Relaxed structures: Pmc21 InGaN2(100) [wurtzite (11-20)] on F-43m AlAs(110)

2 cells of InGaN2(100) on 3 of AlAs(110), with [001] along [001]; the film is strained by +4.0% and +2.8% in the plane and −2.0% along its normal. The learned potential PET-MAD placed the film on the substrate, for up to three pairs of terminations. DFT then relaxed up to 6 Å on each side of the interface, with the rest of the substrate held and the rest of the film rigid, and the same atoms of each slab alone.

The interface (27 Al, 27 As, 28 Ga, 28 In and 56 N atoms), relaxed in r2SCAN+rVV10:
166
Lattice="0 5.6672 0 -12.0219 0 0 0 0 53.76" pbc="T T F"
As -10.022 4.08 7.135
As -6.015 4.08 7.135
As -2.008 4.08 7.135
Al -8.018 5.238 7.814
Al -4.011 5.238 7.814
Al -0.003 5.238 7.814
Al -10.018 2.849 9.257
Al -6.01 2.849 9.257
Al -2.003 2.849 9.257
As -8.015 1.425 9.37
As -4.008 1.425 9.37
As -0.001 1.425 9.37
As -10.017 4.222 11.333
As -6.01 4.222 11.333
As -2.003 4.222 11.333
Al -12.02 5.653 11.373
Al -8.013 5.653 11.373
Al -4.006 5.653 11.373
As -8.015 1.417 13.356
As -4.007 1.417 13.356
As 0 1.417 13.356
Al -10.018 2.834 13.356
Al -6.011 2.834 13.356
Al -2.004 2.834 13.356
Al -8.015 0 15.359
Al -4.007 0 15.359
Al 0 0 15.359
As -10.018 4.25 15.359
As -6.011 4.25 15.359
As -2.004 4.25 15.359
As -8.015 1.417 17.363
As -4.007 1.417 17.363
As 0 1.417 17.363
Al -10.018 2.834 17.363
Al -6.011 2.834 17.363
Al -2.004 2.834 17.363
As -9.98 4.282 19.319
As -2.045 4.253 19.312
Al -0.003 5.614 19.302
Al -7.977 0.04 19.413
Al -4.045 0.028 19.435
As -6.013 4.252 19.42
As -11.993 1.359 21.242
Al -2.043 2.66 21.171
Al -10.007 2.782 21.229
As -7.947 1.509 21.444
As -4.113 1.401 21.547
Al -5.981 2.998 21.537
As -2.053 4.209 22.923
As -10.01 4.137 23.203
Al -0.011 5.492 23.175
Al -8.384 0.23 23.479
Al -3.607 0.19 23.707
As -6.001 4.543 23.706
N -8.497 0.579 25.337
In -0.442 1.184 25.285
N -6.485 3.469 25.317
N -2.835 0.526 25.352
In -6.442 1.268 25.431
In -8.684 3.907 25.439
In -2.404 3.928 25.469
N -0.571 3.133 25.936
N -11.323 0.277 27.021
N -5.393 0.371 27.018
Ga -9.579 1.13 27.007
Ga -3.57 1.187 27.007
N -3.744 3.179 26.985
Ga -5.466 4.059 27.03
N -9.669 3.114 27.09
Ga -11.486 3.979 27.152
N -2.598 0.584 28.634
In -0.455 1.21 28.612
N -6.424 3.428 28.643
In -2.519 4.013 28.64
N -8.587 0.574 28.65
In -6.498 1.209 28.692
In -8.53 4.035 28.689
N -0.427 3.409 28.798
N -11.349 0.372 30.302
N -5.338 0.372 30.302
Ga -9.551 1.201 30.3
Ga -3.54 1.201 30.3
N -9.664 3.204 30.299
N -3.653 3.204 30.299
Ga -11.461 4.043 30.3
Ga -5.45 4.043 30.3
N -8.589 0.597 31.938
N -2.579 0.597 31.938
In -6.474 1.214 31.939
In -0.463 1.214 31.939
N -6.417 3.437 31.937
N -0.406 3.437 31.937
In -8.53 4.038 31.936
In -2.519 4.038 31.936
N -11.349 0.372 33.575
N -5.338 0.372 33.575
Ga -9.551 1.201 33.574
Ga -3.54 1.201 33.574
N -9.664 3.204 33.573
N -3.653 3.204 33.573
Ga -11.461 4.043 33.574
Ga -5.45 4.043 33.574
N -8.589 0.597 35.212
N -2.579 0.597 35.212
In -6.474 1.214 35.213
In -0.463 1.214 35.213
N -6.417 3.437 35.211
N -0.406 3.437 35.211
In -8.53 4.038 35.21
In -2.519 4.038 35.21
N -11.349 0.372 36.849
N -5.338 0.372 36.849
Ga -9.551 1.201 36.848
Ga -3.54 1.201 36.848
N -9.664 3.204 36.847
N -3.653 3.204 36.847
Ga -11.461 4.043 36.848
Ga -5.45 4.043 36.848
N -8.589 0.597 38.485
N -2.579 0.597 38.485
In -6.474 1.214 38.487
In -0.463 1.214 38.487
N -6.417 3.437 38.484
N -0.406 3.437 38.484
In -8.53 4.038 38.484
In -2.519 4.038 38.484
N -11.349 0.372 40.123
N -5.338 0.372 40.123
Ga -9.551 1.201 40.122
Ga -3.54 1.201 40.122
N -9.664 3.204 40.121
N -3.653 3.204 40.121
Ga -11.461 4.043 40.122
Ga -5.45 4.043 40.122
N -8.589 0.597 41.759
N -2.579 0.597 41.759
In -6.474 1.214 41.761
In -0.463 1.214 41.761
N -6.417 3.437 41.758
N -0.406 3.437 41.758
In -8.53 4.038 41.758
In -2.519 4.038 41.758
N -11.368 0.377 43.406
N -5.358 0.377 43.406
Ga -9.569 1.209 43.354
Ga -3.558 1.209 43.354
N -9.649 3.212 43.405
N -3.638 3.212 43.405
Ga -11.448 4.043 43.354
Ga -5.437 4.043 43.354
N -8.59 0.571 45.007
N -2.579 0.571 45.007
N -6.418 3.404 45.006
N -0.407 3.404 45.006
In -6.511 1.181 45.115
In -0.5 1.181 45.115
In -8.493 4.015 45.113
In -2.482 4.015 45.113
Ga -9.793 1.286 46.347
Ga -3.782 1.286 46.347
Ga -11.222 4.119 46.346
Ga -5.211 4.119 46.346
N -11.323 0.274 46.643
N -5.312 0.274 46.643
N -9.692 3.108 46.64
N -3.681 3.108 46.64

The strained slab of Pmc21 InGaN2(100) [wurtzite (11-20)] alone (28 Ga, 28 In and 56 N atoms), relaxed in r2SCAN+rVV10:
112
Lattice="0 5.6672 0 -12.0219 0 0 0 0 34.56" pbc="T T F"
N -8.557 0.562 6.703
N -2.547 0.562 6.703
N -6.45 3.396 6.704
N -0.439 3.396 6.704
In -6.618 1.334 6.782
In -0.607 1.334 6.782
In -8.39 4.168 6.781
In -2.379 4.168 6.781
N -11.34 0.366 8.209
N -5.329 0.366 8.209
Ga -9.551 1.201 8.229
Ga -3.54 1.201 8.229
N -9.678 3.199 8.208
N -3.667 3.2 8.208
Ga -11.467 4.035 8.23
Ga -5.456 4.035 8.23
N -8.596 0.605 9.912
N -2.585 0.605 9.912
In -6.473 1.213 9.899
In -0.462 1.213 9.899
N -6.411 3.44 9.913
N -0.4 3.44 9.913
In -8.534 4.044 9.898
In -2.524 4.044 9.898
N -11.352 0.378 11.529
N -5.341 0.378 11.529
Ga -9.554 1.207 11.528
Ga -3.543 1.207 11.528
N -9.668 3.21 11.527
N -3.657 3.21 11.527
Ga -11.464 4.05 11.527
Ga -5.453 4.05 11.527
N -8.593 0.603 13.165
N -2.582 0.603 13.165
In -6.477 1.221 13.166
In -0.466 1.221 13.166
N -6.42 3.443 13.164
N -0.409 3.443 13.164
In -8.534 4.044 13.163
In -2.523 4.044 13.163
N -11.352 0.378 14.803
N -5.341 0.378 14.803
Ga -9.554 1.207 14.802
Ga -3.543 1.207 14.802
N -9.668 3.21 14.801
N -3.657 3.21 14.801
Ga -11.464 4.05 14.801
Ga -5.453 4.05 14.801
N -8.593 0.603 16.439
N -2.582 0.603 16.439
In -6.477 1.221 16.44
In -0.466 1.221 16.44
N -6.42 3.443 16.438
N -0.409 3.443 16.438
In -8.534 4.044 16.437
In -2.523 4.044 16.437
N -11.352 0.378 18.077
N -5.341 0.378 18.077
Ga -9.554 1.207 18.076
Ga -3.543 1.207 18.076
N -9.668 3.21 18.075
N -3.657 3.21 18.075
Ga -11.464 4.05 18.075
Ga -5.453 4.05 18.075
N -8.593 0.603 19.713
N -2.582 0.603 19.713
In -6.477 1.221 19.714
In -0.466 1.221 19.714
N -6.42 3.443 19.712
N -0.409 3.443 19.712
In -8.534 4.044 19.711
In -2.523 4.044 19.711
Ga -9.554 1.207 21.349
Ga -3.543 1.207 21.349
N -9.668 3.21 21.348
N -3.657 3.21 21.348
Ga -11.464 4.05 21.349
Ga -5.453 4.05 21.349
N -11.352 0.378 21.351
N -5.341 0.378 21.351
N -8.593 0.603 22.986
N -2.582 0.603 22.986
In -6.477 1.221 22.988
In -0.466 1.221 22.988
N -6.42 3.443 22.986
N -0.409 3.443 22.986
In -8.534 4.044 22.985
In -2.523 4.044 22.985
N -11.372 0.383 24.634
N -5.361 0.383 24.634
Ga -9.573 1.215 24.581
Ga -3.562 1.215 24.581
N -9.652 3.218 24.632
N -3.641 3.218 24.632
Ga -11.451 4.05 24.582
Ga -5.44 4.05 24.582
N -8.593 0.577 26.234
N -2.582 0.577 26.234
N -6.421 3.41 26.233
N -0.41 3.41 26.233
In -6.515 1.188 26.343
In -0.504 1.188 26.343
In -8.497 4.021 26.34
In -2.486 4.021 26.34
Ga -9.797 1.293 27.574
Ga -3.786 1.293 27.574
Ga -11.226 4.125 27.573
Ga -5.215 4.125 27.573
N -11.327 0.281 27.87
N -5.316 0.281 27.87
N -9.696 3.115 27.867
N -3.685 3.115 27.867

The interface (27 Al, 27 As, 28 Ga, 28 In and 56 N atoms), relaxed in r2SCAN+rVV10:
166
Lattice="0 5.6672 0 -12.0219 0 0 0 0 53.76" pbc="T T F"
As -10.022 4.08 7.269
As -6.015 4.08 7.269
As -2.008 4.08 7.269
Al -8.018 5.238 7.949
Al -4.011 5.238 7.949
Al -0.003 5.238 7.949
Al -10.018 2.849 9.391
Al -6.01 2.849 9.391
Al -2.003 2.849 9.391
As -8.015 1.425 9.505
As -4.008 1.425 9.505
As -0.001 1.425 9.505
As -10.017 4.222 11.468
As -6.01 4.222 11.468
As -2.003 4.222 11.468
Al -12.02 5.653 11.508
Al -8.013 5.653 11.508
Al -4.006 5.653 11.508
As -8.015 1.417 13.49
As -4.007 1.417 13.49
As 0 1.417 13.49
Al -10.018 2.834 13.49
Al -6.011 2.834 13.49
Al -2.004 2.834 13.49
Al -8.015 0 15.494
Al -4.007 0 15.494
Al 0 0 15.494
As -10.018 4.25 15.494
As -6.011 4.25 15.494
As -2.004 4.25 15.494
As -8.015 1.417 17.498
As -4.007 1.417 17.498
As 0 1.417 17.498
Al -10.018 2.834 17.498
Al -6.011 2.834 17.498
Al -2.004 2.834 17.498
Al -0.031 0.017 19.501
As -10.052 4.285 19.494
As -6.004 4.281 19.464
As -2.047 4.302 19.484
Al -8.035 5.65 19.489
Al -4.024 0.096 19.581
Al -5.983 2.71 21.342
As -8.112 1.467 21.444
As -0.048 1.548 21.442
Al -2.141 2.815 21.418
Al -10.048 2.931 21.51
As -4.027 1.298 21.709
As -6.307 4.204 23.19
Al -0.246 0.281 23.47
As -1.796 4.078 23.531
As -10.056 4.639 23.503
Al -7.757 0.369 23.572
Al -4.154 4.334 24.238
N -7.226 1.227 25.06
N -0.172 1.099 25.196
Ga -4.222 0.925 25.311
N -4.498 2.845 25.336
Ga -6.497 2.949 25.27
Ga -0.398 3.07 25.319
N -10.619 3.963 25.32
Ga -10.577 0.215 25.739
In -7.371 0.213 26.875
In -1.356 0.23 26.907
In -9.363 3.043 26.872
N -7.295 3.703 26.946
N -1.223 3.694 26.998
N -9.495 0.865 27.108
N -3.351 0.914 27.132
In -3.314 3.11 27.074
N -6.232 1.079 28.528
Ga -4.422 0.258 28.615
N -0.211 1.06 28.568
Ga -6.333 3.082 28.57
Ga -0.282 3.063 28.612
N -10.514 3.892 28.553
N -4.555 3.946 28.61
Ga -10.46 0.218 28.683
In -7.345 0.239 30.23
In -1.334 0.239 30.23
N -9.461 0.856 30.228
N -3.45 0.856 30.228
In -9.402 3.082 30.227
In -3.391 3.082 30.227
N -7.289 3.684 30.228
N -1.278 3.684 30.228
Ga -10.422 0.252 31.865
Ga -4.412 0.252 31.865
N -6.21 1.081 31.866
N -0.199 1.081 31.866
Ga -6.322 3.077 31.865
Ga -0.31 3.077 31.865
N -10.536 3.917 31.864
N -4.525 3.917 31.864
In -7.345 0.239 33.504
In -1.334 0.239 33.504
N -9.461 0.856 33.502
N -3.45 0.856 33.502
In -9.402 3.082 33.501
In -3.391 3.082 33.501
N -7.289 3.684 33.501
N -1.278 3.684 33.501
Ga -10.422 0.252 35.139
Ga -4.412 0.252 35.139
N -6.21 1.081 35.14
N -0.199 1.081 35.14
Ga -6.322 3.077 35.139
Ga -0.31 3.077 35.139
N -10.536 3.917 35.138
N -4.525 3.917 35.138
In -7.345 0.239 36.777
In -1.334 0.239 36.777
N -9.461 0.856 36.776
N -3.45 0.856 36.776
In -9.402 3.082 36.775
In -3.391 3.082 36.775
N -7.289 3.684 36.775
N -1.278 3.684 36.775
Ga -10.422 0.252 38.413
Ga -4.412 0.252 38.413
N -6.21 1.081 38.414
N -0.199 1.081 38.414
Ga -6.322 3.077 38.413
Ga -0.31 3.077 38.413
N -10.536 3.917 38.412
N -4.525 3.917 38.412
N -9.461 0.856 40.05
N -3.45 0.856 40.05
In -9.402 3.082 40.048
In -3.391 3.082 40.048
N -7.289 3.684 40.049
N -1.278 3.684 40.049
In -7.345 0.239 40.051
In -1.334 0.239 40.051
Ga -10.422 0.252 41.687
Ga -4.412 0.252 41.687
N -6.21 1.081 41.688
N -0.199 1.081 41.688
Ga -6.322 3.077 41.687
Ga -0.31 3.077 41.687
N -10.536 3.917 41.686
N -4.525 3.917 41.686
In -7.343 0.242 43.309
In -1.332 0.242 43.309
N -9.466 0.851 43.313
N -3.454 0.851 43.313
In -9.4 3.078 43.304
In -3.389 3.078 43.304
N -7.278 3.684 43.311
N -1.267 3.684 43.311
Ga -10.421 0.256 44.99
Ga -4.41 0.256 44.99
N -6.201 1.089 45.004
N -0.19 1.089 45.004
Ga -6.321 3.09 44.987
Ga -0.31 3.09 44.987
N -10.541 3.922 45.002
N -4.53 3.922 45.002
In -7.5 0.124 46.418
In -1.489 0.124 46.418
In -9.244 2.957 46.414
In -3.233 2.957 46.414
N -9.435 0.904 46.523
N -3.424 0.904 46.523
N -7.31 3.738 46.516
N -1.299 3.738 46.516

The strained slab of Pmc21 InGaN2(100) [wurtzite (11-20)] alone (28 Ga, 28 In and 56 N atoms), relaxed in r2SCAN+rVV10:
112
Lattice="0 5.6672 0 -12.0219 0 0 0 0 34.56" pbc="T T F"
N -6.282 1.279 6.697
N -0.272 1.279 6.697
N -10.66 4.113 6.696
N -4.649 4.113 6.696
Ga -10.765 0.266 6.992
Ga -4.754 0.266 6.992
Ga -6.178 3.1 6.992
Ga -0.167 3.1 6.992
In -7.479 0.379 8.223
In -1.468 0.379 8.223
In -9.463 3.213 8.222
In -3.452 3.213 8.221
N -9.555 1 8.33
N -3.544 1 8.33
N -7.387 3.833 8.33
N -1.376 3.833 8.33
N -6.324 1.193 9.932
N -0.313 1.193 9.932
N -10.618 4.028 9.93
N -4.608 4.028 9.93
Ga -10.538 0.362 9.977
Ga -4.527 0.362 9.977
Ga -6.404 3.193 9.976
Ga -0.393 3.193 9.976
In -7.441 0.357 11.576
In -1.43 0.357 11.576
N -9.557 0.974 11.575
N -3.546 0.974 11.575
In -9.498 3.201 11.573
In -3.487 3.201 11.573
N -7.384 3.802 11.574
N -1.373 3.802 11.574
Ga -10.518 0.37 13.211
Ga -4.507 0.37 13.211
N -6.305 1.2 13.213
N -0.294 1.2 13.213
Ga -6.417 3.195 13.211
Ga -0.406 3.195 13.211
N -10.632 4.035 13.21
N -4.621 4.035 13.21
In -7.441 0.357 14.85
In -1.43 0.357 14.85
N -9.557 0.974 14.848
N -3.546 0.974 14.848
In -9.498 3.201 14.847
In -3.487 3.201 14.847
N -7.384 3.802 14.848
N -1.373 3.802 14.848
Ga -10.518 0.37 16.485
Ga -4.507 0.37 16.485
N -6.305 1.2 16.486
N -0.294 1.2 16.486
Ga -6.417 3.195 16.485
Ga -0.406 3.195 16.485
N -10.632 4.035 16.484
N -4.621 4.035 16.484
In -7.441 0.357 18.124
In -1.43 0.357 18.124
N -9.557 0.974 18.122
N -3.546 0.974 18.122
In -9.498 3.201 18.121
In -3.487 3.201 18.121
N -7.384 3.802 18.122
N -1.373 3.802 18.122
Ga -10.518 0.37 19.759
Ga -4.507 0.37 19.759
N -6.305 1.2 19.76
N -0.294 1.2 19.76
Ga -6.417 3.195 19.759
Ga -0.406 3.195 19.759
N -10.632 4.035 19.758
N -4.621 4.035 19.758
In -7.441 0.357 21.398
In -1.43 0.357 21.398
N -9.557 0.974 21.396
N -3.546 0.974 21.396
In -9.498 3.201 21.395
In -3.487 3.201 21.395
N -7.384 3.802 21.395
N -1.373 3.802 21.395
Ga -10.518 0.37 23.033
Ga -4.507 0.37 23.033
N -6.305 1.2 23.034
N -0.294 1.2 23.034
Ga -6.417 3.195 23.033
Ga -0.406 3.195 23.033
N -10.632 4.035 23.032
N -4.621 4.035 23.032
In -7.439 0.361 24.656
In -1.428 0.361 24.656
N -9.561 0.969 24.659
N -3.55 0.969 24.659
In -9.495 3.196 24.65
In -3.484 3.196 24.65
N -7.373 3.802 24.657
N -1.363 3.802 24.657
Ga -10.517 0.375 26.336
Ga -4.506 0.375 26.336
Ga -6.417 3.208 26.334
Ga -0.406 3.208 26.334
N -10.636 4.041 26.348
N -4.625 4.041 26.348
N -6.297 1.208 26.35
N -0.286 1.208 26.35
In -7.595 0.242 27.764
In -1.584 0.242 27.764
In -9.339 3.075 27.76
In -3.328 3.075 27.76
N -9.531 1.022 27.869
N -3.52 1.022 27.869
N -7.406 3.857 27.862
N -1.395 3.857 27.862
